Relaxed structures: Fm-3m CaF2(111) on R-3m YOF(0001)

1 cell of CaF2(111) on 1 of YOF(0001), with [01-1] along [1-210]; the film is strained by −1.3% and −1.3% in the plane and +1.5% along its normal. The learned potential PET-MAD placed the film on the substrate, for up to three pairs of terminations. DFT then relaxed up to 6 Å on each side of the interface, with the rest of the substrate held and the rest of the film rigid, and the same atoms of each slab alone.

The strained slab of Fm-3m CaF2(111) alone (6 Ca and 12 F atoms), relaxed in r2SCAN+rVV10:
18
Lattice="3.786 0 0 -1.893 3.2788 0 0 0 30.72" pbc="T T F"
F 1.903 1.098 6.612
Ca 0.009 2.192 7.435
F 0.009 0.006 8.244
F 0.009 2.191 9.785
Ca 0.008 0.005 10.596
F 1.902 1.098 11.399
F 0.008 0.005 12.962
Ca 1.901 1.098 13.769
F 0.008 2.191 14.576
F 1.901 1.098 16.142
Ca 0.008 2.191 16.949
F 0.008 0.005 17.756
F 0.009 2.19 19.323
Ca 0.006 0.002 20.135
F 1.901 1.099 20.941
F 0.009 0.008 22.482
Ca 1.903 1.099 23.296
F 0.007 2.195 24.13
